Relaxed structures from a DFT study of O on C's site at the Si core of the 30° Shockley partial in SiC (F-43m)

They can include metastable forms and reference structures, such as a clean host or a free molecule. Learned potentials proposed many of the starting structures, and made any amorphous part.

The defect in the perfect supercell (C287OSi288), relaxed in r2SCAN:
576
Lattice="16.0065 -15.0911 0 16.0065 15.0911 0 0 0 12.3218" pbc="T T T"
C 16.005 -13.205 0
Si 17.785 -12.576 -0.001
C 12.448 -10.691 0
C 17.784 -10.69 0
Si 14.227 -10.061 -0.001
Si 19.562 -10.061 0
C 8.892 -8.176 0
C 14.227 -8.175 0
C 19.564 -8.174 -0.001
Si 10.67 -7.546 0
Si 16.006 -7.546 0
Si 21.34 -7.547 0.002
C 10.67 -5.66 0
C 16.007 -5.659 -0.001
C 21.343 -5.658 -0.001
Si 7.113 -5.031 0
Si 12.449 -5.031 0
Si 17.784 -5.03 -0.001
Si 23.113 -5.035 0.004
C 7.113 -3.144 0
C 12.449 -3.144 0
C 17.785 -3.144 -0.001
C 28.443 -3.148 0
Si 3.556 -2.515 0
Si 8.892 -2.516 0
Si 14.227 -2.515 -0.001
Si 19.56 -2.513 -0.001
C 3.556 -0.629 0
C 8.891 -0.629 0
C 14.227 -0.629 0
C 19.563 -0.629 -0.001
C 30.232 -0.629 0.001
Si 0.001 0.002 0.002
Si 5.335 0 0
Si 10.67 -0.001 -0.001
Si 16.005 0 0
Si 21.336 0.003 0.001
Si 26.679 0.008 0.003
C 5.334 1.886 0
C 10.67 1.886 0
C 16.005 1.886 0
C 21.341 1.886 0
C 26.677 1.884 0
Si 7.112 2.514 -0.001
Si 12.448 2.515 0
Si 17.783 2.516 0
Si 23.117 2.516 -0.001
Si 28.456 2.517 0.003
C 7.113 4.402 -0.001
C 12.448 4.402 0
C 17.784 4.402 0
C 23.12 4.4 0
Si 8.89 5.027 0.001
Si 14.227 5.03 -0.001
Si 19.562 5.031 0
Si 24.898 5.03 0
C 8.891 6.918 0.001
C 14.227 6.917 0
C 19.562 6.916 0
Si 16.006 7.545 0.001
Si 21.341 7.545 0
C 10.669 9.445 0
C 16.005 9.431 0
C 21.341 9.431 0
Si 12.455 10.057 0.004
Si 17.785 10.061 -0.001
C 17.783 11.947 0
Si 24.837 -2.47 0.108
Si 15.117 -12.576 1.54
C 15.116 -10.69 1.54
C 20.452 -10.69 1.54
Si 11.559 -10.062 1.54
Si 16.895 -10.061 1.54
C 11.559 -8.175 1.54
C 16.896 -8.174 1.54
C 22.23 -8.174 1.54
Si 8.002 -7.547 1.54
Si 13.338 -7.546 1.54
Si 18.674 -7.546 1.54
C 8.002 -5.66 1.54
C 13.338 -5.66 1.54
C 18.674 -5.659 1.539
C 24.01 -5.658 1.539
Si 9.781 -5.031 1.54
Si 15.117 -5.03 1.54
Si 20.451 -5.032 1.541
Si 25.788 -5.036 1.548
C 4.445 -3.145 1.54
C 9.781 -3.144 1.54
C 15.117 -3.144 1.54
C 20.456 -3.144 1.537
C 25.794 -3.149 1.531
Si 6.224 -2.516 1.54
Si 11.559 -2.516 1.54
Si 16.895 -2.515 1.54
Si 22.231 -2.51 1.548
Si 27.571 -2.514 1.548
C 0.888 -0.629 1.54
C 6.223 -0.629 1.54
C 11.559 -0.629 1.54
C 16.895 -0.629 1.54
C 22.23 -0.629 1.538
C 27.565 -0.63 1.539
Si 2.667 -0.001 1.54
Si 8.002 -0.001 1.54
Si 13.338 0 1.54
Si 18.673 0.001 1.54
Si 24.004 -0.001 1.548
Si 29.348 0.003 1.543
C 2.666 1.886 1.54
C 8.002 1.886 1.54
C 13.338 1.887 1.54
C 18.673 1.886 1.54
C 24.01 1.883 1.538
C 29.344 1.886 1.541
Si 4.445 2.515 1.54
Si 9.781 2.514 1.54
Si 15.116 2.515 1.54
Si 20.451 2.515 1.54
Si 25.789 2.517 1.542
C 9.781 4.402 1.54
C 15.116 4.402 1.54
C 20.452 4.401 1.54
C 25.787 4.4 1.54
Si 6.224 5.029 1.54
Si 11.559 5.029 1.54
Si 16.895 5.03 1.54
Si 22.231 5.03 1.54
C 11.558 6.921 1.538
C 16.895 6.917 1.54
C 22.23 6.916 1.54
Si 8 7.541 1.542
Si 13.341 7.544 1.54
Si 18.674 7.545 1.54
C 13.337 9.433 1.54
C 18.672 9.432 1.54
Si 15.119 10.059 1.54
Si 20.452 10.06 1.54
C 15.112 11.947 1.539
Si 16.896 12.576 1.54
C 16.006 -13.205 3.081
Si 17.784 -12.576 3.081
C 12.449 -10.69 3.081
C 17.784 -10.69 3.08
Si 14.227 -10.06 3.081
Si 19.562 -10.061 3.08
C 8.892 -8.175 3.08
C 14.227 -8.175 3.08
C 19.562 -8.175 3.08
Si 10.67 -7.546 3.08
Si 16.006 -7.546 3.08
Si 21.339 -7.547 3.08
C 10.67 -5.66 3.08
C 16.006 -5.659 3.08
C 21.341 -5.66 3.08
Si 7.113 -5.031 3.08
Si 12.449 -5.031 3.08
Si 17.784 -5.03 3.08
Si 23.116 -5.032 3.084
C 7.113 -3.144 3.08
C 12.449 -3.144 3.08
C 17.785 -3.144 3.079
C 23.12 -3.146 3.08
C 28.454 -3.144 3.08
Si 3.556 -2.515 3.08
Si 8.891 -2.516 3.08
Si 14.227 -2.515 3.08
Si 19.561 -2.514 3.081
Si 24.89 -2.51 3.083
C 3.555 -0.629 3.08
C 8.891 -0.629 3.08
C 14.227 -0.629 3.08
C 19.563 -0.629 3.08
C 24.9 -0.629 3.08
C 30.233 -0.629 3.08
Si 0 0.001 3.08
Si 5.334 -0.001 3.08
Si 10.67 0 3.08
Si 16.005 0 3.08
Si 21.337 0.002 3.081
Si 26.677 0.004 3.085
C 5.334 1.886 3.08
C 10.67 1.886 3.08
C 16.005 1.886 3.08
C 21.341 1.886 3.08
C 26.677 1.886 3.08
Si 7.113 2.514 3.081
Si 12.448 2.515 3.08
Si 17.783 2.516 3.081
Si 23.118 2.516 3.081
Si 28.456 2.517 3.08
C 7.113 4.401 3.08
C 12.447 4.403 3.08
C 17.784 4.401 3.08
C 23.12 4.4 3.08
Si 8.89 5.029 3.08
Si 14.226 5.031 3.081
Si 19.562 5.031 3.08
Si 24.898 5.03 3.08
C 8.891 6.917 3.08
C 14.226 6.918 3.08
C 19.562 6.917 3.081
Si 10.668 7.544 3.083
Si 16.005 7.546 3.08
Si 21.341 7.545 3.08
C 10.669 9.433 3.08
C 16.004 9.432 3.081
C 21.341 9.431 3.08
Si 12.447 10.062 3.078
Si 17.783 10.061 3.081
C 17.783 11.947 3.08
Si 14.227 12.578 3.083
Si 15.117 -12.575 4.621
C 15.117 -10.69 4.621
C 20.452 -10.69 4.62
Si 11.56 -10.06 4.621
Si 16.895 -10.061 4.62
C 11.56 -8.175 4.621
C 16.895 -8.174 4.62
C 22.23 -8.175 4.62
Si 8.003 -7.546 4.621
Si 13.338 -7.546 4.62
Si 18.673 -7.546 4.62
C 8.002 -5.66 4.621
C 13.338 -5.659 4.62
C 18.674 -5.659 4.62
C 24.009 -5.66 4.62
Si 9.781 -5.031 4.62
Si 15.117 -5.03 4.62
Si 20.452 -5.03 4.62
Si 25.785 -5.034 4.62
C 4.444 -3.144 4.621
C 9.781 -3.145 4.62
C 15.117 -3.144 4.62
C 20.452 -3.144 4.62
C 25.788 -3.145 4.621
Si 6.223 -2.516 4.62
Si 11.559 -2.516 4.62
Si 16.895 -2.515 4.62
Si 22.227 -2.517 4.62
Si 27.569 -2.512 4.621
C 0.887 -0.629 4.621
C 6.223 -0.629 4.621
C 11.559 -0.629 4.62
C 16.895 -0.629 4.62
C 22.231 -0.63 4.62
C 27.567 -0.629 4.621
Si 2.667 0 4.621
Si 8.002 -0.001 4.621
Si 13.338 0 4.62
Si 18.672 0 4.62
Si 24.009 0.003 4.621
Si 29.346 0 4.621
C 2.667 1.886 4.621
C 8.002 1.886 4.62
C 13.337 1.887 4.62
C 18.674 1.886 4.62
C 24.009 1.886 4.621
C 29.344 1.886 4.621
Si 4.445 2.514 4.621
Si 9.78 2.514 4.62
Si 15.116 2.515 4.621
Si 20.452 2.516 4.621
Si 25.788 2.515 4.621
C 9.78 4.402 4.62
C 15.116 4.402 4.62
C 20.452 4.401 4.621
C 25.788 4.401 4.621
Si 6.223 5.029 4.62
Si 11.559 5.03 4.621
Si 16.895 5.03 4.621
Si 22.23 5.029 4.621
C 11.559 6.918 4.62
C 16.894 6.917 4.621
C 22.231 6.915 4.621
Si 8.003 7.544 4.62
Si 13.338 7.545 4.62
Si 18.673 7.545 4.621
C 13.335 9.434 4.621
C 18.672 9.432 4.621
Si 15.117 10.06 4.621
Si 20.452 10.06 4.621
C 15.115 11.947 4.621
Si 16.895 12.575 4.621
C 16.006 -13.205 6.161
Si 17.784 -12.576 6.16
C 12.449 -10.69 6.161
C 17.784 -10.69 6.161
Si 14.227 -10.06 6.16
Si 19.562 -10.061 6.16
C 8.892 -8.175 6.161
C 14.227 -8.174 6.161
C 19.562 -8.175 6.16
Si 10.67 -7.546 6.161
Si 16.006 -7.545 6.161
Si 21.339 -7.547 6.16
C 10.67 -5.66 6.161
C 16.006 -5.659 6.161
C 21.341 -5.66 6.161
Si 7.113 -5.031 6.161
Si 12.449 -5.03 6.161
Si 17.784 -5.03 6.161
Si 23.116 -5.033 6.157
C 7.113 -3.144 6.161
C 12.449 -3.144 6.161
C 17.785 -3.144 6.161
C 23.12 -3.146 6.16
C 28.454 -3.144 6.161
Si 3.555 -2.515 6.161
Si 8.892 -2.516 6.161
Si 14.227 -2.515 6.16
Si 19.561 -2.514 6.159
Si 24.89 -2.509 6.157
C 3.555 -0.629 6.161
C 8.891 -0.629 6.161
C 14.227 -0.629 6.161
C 19.563 -0.629 6.161
C 24.9 -0.629 6.161
C 30.233 -0.629 6.161
Si -0.001 0.001 6.161
Si 5.334 -0.001 6.161
Si 10.67 -0.001 6.16
Si 16.005 0 6.161
Si 21.337 0.002 6.16
Si 26.677 0.004 6.157
C 5.334 1.886 6.161
C 10.67 1.886 6.161
C 16.005 1.886 6.161
C 21.341 1.886 6.161
C 26.677 1.886 6.161
Si 7.112 2.514 6.16
Si 12.448 2.515 6.161
Si 17.783 2.515 6.16
Si 23.118 2.516 6.16
Si 28.456 2.517 6.161
C 7.113 4.401 6.16
C 12.448 4.403 6.161
C 17.784 4.402 6.161
C 23.12 4.4 6.161
Si 8.891 5.029 6.161
Si 14.226 5.03 6.16
Si 19.562 5.031 6.161
Si 24.898 5.031 6.161
C 8.891 6.917 6.161
C 14.226 6.918 6.161
C 19.562 6.916 6.161
Si 10.668 7.544 6.158
Si 16.005 7.546 6.161
Si 21.341 7.545 6.161
C 10.669 9.432 6.161
C 16.004 9.432 6.161
C 21.341 9.431 6.161
Si 12.447 10.062 6.163
Si 17.784 10.061 6.16
C 17.782 11.947 6.161
Si 14.227 12.578 6.159
Si 15.117 -12.576 7.701
C 15.116 -10.69 7.701
C 20.452 -10.69 7.701
Si 11.56 -10.062 7.701
Si 16.895 -10.061 7.701
C 11.559 -8.175 7.701
C 16.895 -8.174 7.701
C 22.23 -8.174 7.7
Si 8.002 -7.547 7.701
Si 13.338 -7.546 7.701
Si 18.674 -7.546 7.701
C 8.002 -5.66 7.701
C 13.338 -5.66 7.701
C 18.674 -5.659 7.701
C 24.01 -5.658 7.702
Si 9.781 -5.031 7.701
Si 15.117 -5.03 7.701
Si 20.451 -5.032 7.699
Si 25.788 -5.036 7.694
C 4.445 -3.145 7.701
C 9.781 -3.145 7.701
C 15.117 -3.144 7.701
C 20.455 -3.144 7.702
C 25.794 -3.149 7.71
Si 6.224 -2.516 7.701
Si 11.559 -2.516 7.701
Si 16.895 -2.515 7.701
Si 22.23 -2.51 7.692
Si 27.571 -2.514 7.694
C 0.888 -0.63 7.701
C 6.223 -0.629 7.701
C 11.559 -0.629 7.701
C 16.895 -0.629 7.701
C 22.23 -0.628 7.702
C 27.565 -0.63 7.702
Si 2.667 -0.001 7.701
Si 8.002 -0.001 7.701
Si 13.338 0 7.701
Si 18.673 0.001 7.7
Si 24.004 -0.002 7.693
Si 29.348 0.003 7.699
C 2.666 1.886 7.701
C 8.002 1.886 7.701
C 13.338 1.886 7.701
C 18.673 1.886 7.701
C 24.01 1.883 7.704
C 29.344 1.886 7.701
Si 4.445 2.515 7.701
Si 9.781 2.514 7.701
Si 15.116 2.515 7.701
Si 20.451 2.515 7.701
Si 25.789 2.516 7.7
C 9.781 4.402 7.701
C 15.116 4.402 7.701
C 20.452 4.401 7.701
C 25.787 4.4 7.702
Si 6.224 5.029 7.7
Si 11.559 5.028 7.701
Si 16.895 5.03 7.701
Si 22.231 5.03 7.701
C 11.558 6.92 7.702
C 16.895 6.916 7.701
C 22.23 6.916 7.701
Si 8 7.541 7.698
Si 13.34 7.544 7.702
Si 18.674 7.545 7.701
C 13.336 9.432 7.702
C 18.672 9.432 7.701
Si 15.118 10.058 7.702
Si 20.452 10.06 7.701
C 15.111 11.947 7.703
Si 16.896 12.576 7.702
Si 24.832 -2.47 9.129
C 16.005 -13.205 9.242
Si 17.784 -12.576 9.242
C 12.448 -10.691 9.242
C 17.784 -10.69 9.241
Si 14.227 -10.061 9.242
Si 19.563 -10.061 9.241
C 8.892 -8.176 9.242
C 14.227 -8.175 9.241
C 19.563 -8.174 9.241
Si 10.67 -7.546 9.242
Si 16.006 -7.546 9.241
Si 21.34 -7.547 9.239
C 10.67 -5.66 9.241
C 16.006 -5.659 9.241
C 21.343 -5.659 9.241
Si 7.113 -5.031 9.241
Si 12.449 -5.031 9.241
Si 17.784 -5.03 9.241
Si 23.113 -5.035 9.237
C 7.113 -3.144 9.241
C 12.449 -3.144 9.241
C 17.785 -3.144 9.241
C 28.441 -3.148 9.242
Si 3.556 -2.515 9.241
Si 8.891 -2.516 9.241
Si 14.227 -2.515 9.241
Si 19.56 -2.513 9.241
C 3.556 -0.629 9.241
C 8.891 -0.629 9.241
C 14.227 -0.629 9.241
C 19.562 -0.629 9.241
C 30.232 -0.629 9.24
Si 0.001 0.002 9.24
Si 5.334 -0.001 9.241
Si 10.67 -0.001 9.241
Si 16.005 0 9.241
Si 21.336 0.003 9.24
Si 26.679 0.008 9.238
C 5.334 1.886 9.241
C 10.67 1.886 9.241
C 16.005 1.886 9.241
C 21.341 1.886 9.242
C 26.677 1.884 9.242
Si 7.113 2.514 9.242
Si 12.448 2.514 9.241
Si 17.783 2.516 9.241
Si 23.117 2.517 9.242
Si 28.456 2.516 9.239
C 7.113 4.402 9.241
C 12.448 4.402 9.241
C 17.784 4.401 9.241
C 23.12 4.4 9.242
Si 8.89 5.027 9.239
Si 14.227 5.03 9.242
Si 19.562 5.031 9.241
Si 24.898 5.03 9.241
C 8.891 6.918 9.24
C 14.227 6.917 9.241
C 19.562 6.916 9.241
Si 10.668 7.537 9.245
Si 16.006 7.545 9.24
Si 21.341 7.545 9.241
C 10.67 9.445 9.241
C 16.005 9.431 9.241
C 21.341 9.431 9.241
Si 12.455 10.056 9.237
Si 17.784 10.06 9.242
C 17.783 11.947 9.241
Si 14.233 12.581 9.245
C 23.125 -3.149 9.251
C 24.905 -0.633 9.252
Si 15.118 -12.576 10.782
C 15.116 -10.691 10.781
C 20.452 -10.689 10.781
Si 11.56 -10.061 10.782
Si 16.895 -10.061 10.781
C 11.559 -8.175 10.781
C 16.895 -8.175 10.781
C 22.233 -8.17 10.781
Si 8.003 -7.546 10.782
Si 13.338 -7.546 10.781
Si 18.673 -7.546 10.781
C 8.002 -5.66 10.781
C 13.338 -5.66 10.781
C 18.676 -5.658 10.781
C 24.011 -5.645 10.782
Si 25.79 -5.158 10.781
Si 9.781 -5.031 10.781
Si 15.116 -5.03 10.781
Si 20.454 -5.03 10.781
C 4.445 -3.144 10.782
C 9.781 -3.145 10.781
C 15.117 -3.144 10.781
C 20.454 -3.143 10.781
O 25.795 -3.147 10.785
Si 6.224 -2.516 10.781
Si 11.559 -2.516 10.781
Si 16.895 -2.515 10.781
Si 22.222 -2.514 10.781
Si 27.682 -2.476 10.784
C 0.887 -0.629 10.782
C 6.224 -0.629 10.781
C 11.559 -0.629 10.781
C 16.894 -0.629 10.781
C 22.232 -0.63 10.781
C 27.553 -0.636 10.781
Si 2.668 0 10.782
Si 8.002 -0.001 10.781
Si 13.338 0 10.781
Si 18.672 0 10.781
Si 24.005 0.008 10.782
Si 29.353 -0.003 10.781
C 2.667 1.886 10.781
C 8.002 1.886 10.781
C 13.337 1.887 10.781
C 18.673 1.886 10.781
C 24.009 1.884 10.782
C 29.341 1.882 10.782
Si 4.446 2.515 10.781
Si 9.781 2.513 10.781
Si 15.116 2.515 10.781
Si 20.451 2.516 10.782
Si 25.787 2.512 10.782
C 9.781 4.403 10.781
C 15.116 4.402 10.781
C 20.451 4.401 10.782
C 25.787 4.398 10.782
Si 6.224 5.029 10.781
Si 11.561 5.027 10.781
Si 16.895 5.03 10.781
Si 22.23 5.029 10.782
C 11.56 6.918 10.781
C 16.894 6.917 10.781
C 22.23 6.916 10.782
Si 8.008 7.537 10.782
Si 13.341 7.541 10.781
Si 18.674 7.545 10.782
C 13.336 9.433 10.782
C 18.673 9.431 10.782
Si 15.121 10.058 10.782
Si 20.452 10.06 10.782
C 15.115 11.945 10.782
Si 16.898 12.575 10.782
C 23.128 -3.149 12.311
C 24.904 -0.633 12.311
Si 10.667 7.537 12.318
Si 14.234 12.581 12.318
